Relaxed point defects in Pr2Ni2Sn (Immm)

Each is one defect in a periodic cell, named by the atoms that it adds and removes. Nearby atoms may have rearranged, and its site needn't be the most stable one. Unless it was free, the lattice is the bulk crystal's, which may come from another functional.

One interstitial H atom (HNi4Pr4Sn2), relaxed in r2SCAN with the lattice free:
11
Lattice="2.1075 -2.9472 4.5311 -2.109 -2.8964 -4.4969 4.2155 0.053 -9.0272" pbc="T T T"
Pr 2.146 -2.887 -10.749
H 4.219 -3.907 -7.441
Pr 2.16 -2.879 -7.194
Ni 2.11 -4.604 -4.477
Sn 0.027 -2.881 -4.537
Ni 2.115 -1.152 -4.487
Sn 4.202 -2.899 -4.44
Pr 2.076 -2.901 -1.776
Ni 0.007 -4.169 0.004
Ni 0.013 -1.593 -0.025
Pr 2.065 -2.908 1.825
